Relaxed structures: P42/ncm AuI(001) on C2/m Ga2O3(100)

2 cells of AuI(001) on 2 of Ga2O3(100), with [1-10] along [001]; the film is strained by +0.5% and −4.0% in the plane and +1.9% along its normal. The learned potential PET-MAD placed the film on the substrate, for up to three pairs of terminations. DFT then relaxed up to 6 Å on each side of the interface, with the rest of the substrate held and the rest of the film rigid, and the same atoms of each slab alone.

The interface (12 Au, 32 Ga, 12 I and 48 O atoms), relaxed in r2SCAN+rVV10:
104
Lattice="0 5.807 0 -6.0793 0 0 0 0 57.6" pbc="T T F"
O -4.562 1.219 6.991
O -1.522 1.219 6.991
O -4.56 4.522 7.01
O -1.52 4.522 7.01
Ga -3.042 5.777 7.268
Ga -0.002 5.777 7.268
Ga -4.56 2.866 7.869
Ga -1.52 2.866 7.869
O -3.04 2.854 8.931
O 0 2.854 8.931
O -3.04 5.8 9.159
O 0 5.8 9.159
Ga -4.559 5.769 10.173
Ga -1.52 5.769 10.173
Ga -3.042 2.958 10.879
Ga -0.002 2.958 10.879
O -4.561 4.153 11.014
O -1.522 4.153 11.014
O -4.561 1.573 11.084
O -1.521 1.573 11.084
O -3.04 2.749 12.903
O 0 2.749 12.903
O -3.04 0.141 12.991
O 0 0.141 12.991
Ga -4.559 1.353 13.071
Ga -1.52 1.353 13.071
Ga -3.04 4.341 13.879
Ga 0 4.341 13.879
O -4.559 4.299 14.917
O -1.52 4.299 14.917
O -4.559 1.485 15.001
O -1.52 1.485 15.001
Ga -3.04 1.442 16.04
Ga 0 1.442 16.04
Ga -4.559 4.431 16.848
Ga -1.52 4.431 16.848
O -3.04 5.643 16.928
O 0 5.643 16.928
O -3.04 3.035 17.016
O 0 3.035 17.016
O -4.559 4.206 18.844
O -1.52 4.206 18.844
O -4.559 1.599 18.932
O -1.52 1.599 18.932
Ga -3.04 2.811 19.012
Ga 0 2.811 19.012
Ga -4.559 5.799 19.82
Ga -1.52 5.799 19.82
O -3.04 2.943 20.943
O 0 2.943 20.943
O -3.04 5.756 20.859
O 0 5.756 20.859
Ga -4.559 2.9 21.981
Ga -1.52 2.9 21.981
Ga -3.04 0.081 22.789
Ga 0 0.081 22.789
O -4.559 1.293 22.869
O -1.52 1.293 22.869
O -4.559 4.492 22.957
O -1.52 4.492 22.957
O -6.079 5.666 24.78
O -3.04 5.666 24.779
O -6.078 3.084 24.853
O -3.039 3.085 24.851
Ga -4.559 4.282 24.969
Ga -1.519 4.281 24.968
Ga -6.077 1.469 25.698
Ga -3.039 1.47 25.693
O -4.556 1.437 26.713
O -1.52 1.437 26.709
O -4.558 4.383 26.917
O -1.519 4.383 26.916
Ga -6.079 4.369 27.974
Ga -3.038 4.37 27.971
Ga -4.554 1.459 28.607
Ga -1.519 1.459 28.6
O 0.001 0.205 28.848
O -6.079 2.717 28.83
O -3.036 2.718 28.84
O -3.035 0.205 28.859
I -5.784 1.445 31.911
I -2.729 4.349 31.88
Au -5.709 2.9 34.107
Au -2.673 2.898 34.081
Au -5.708 5.797 34.108
Au -2.673 5.798 34.081
I -2.648 1.444 36.281
I -5.687 4.348 36.309
I -5.678 1.445 39.092
I -2.638 4.349 39.092
Au -4.16 1.452 41.25
Au -1.12 1.453 41.246
Au -4.16 4.356 41.246
Au -1.12 4.355 41.25
I -2.639 1.454 43.402
I -5.679 4.358 43.402
I -5.681 1.452 46.184
I -2.641 4.356 46.184
Au -5.68 0 48.398
Au -2.645 0.004 48.397
Au -5.684 2.907 48.397
Au -2.64 2.903 48.398
I -2.648 1.454 50.612
I -5.688 4.358 50.612

The strained slab of P42/ncm AuI(001) alone (12 Au and 12 I atoms), relaxed in r2SCAN+rVV10:
24
Lattice="0 5.807 0 -6.0793 0 0 0 0 32" pbc="T T F"
I -5.661 1.434 6.651
I -2.621 4.337 6.651
Au -5.657 2.885 8.854
Au -2.618 2.887 8.854
Au -5.657 5.79 8.854
Au -2.618 5.788 8.854
I -2.615 1.434 11.051
I -5.655 4.338 11.051
I -5.646 1.448 13.833
I -2.606 4.351 13.833
Au -4.128 1.454 15.99
Au -1.087 1.455 15.987
Au -4.127 4.359 15.987
Au -1.088 4.358 15.99
I -2.607 1.457 18.143
I -5.646 4.36 18.143
I -5.649 1.454 20.925
I -2.609 4.358 20.925
Au -5.647 0.002 23.139
Au -2.612 0.006 23.138
Au -5.652 2.909 23.138
Au -2.608 2.905 23.139
I -2.616 1.457 25.353
I -5.656 4.36 25.353
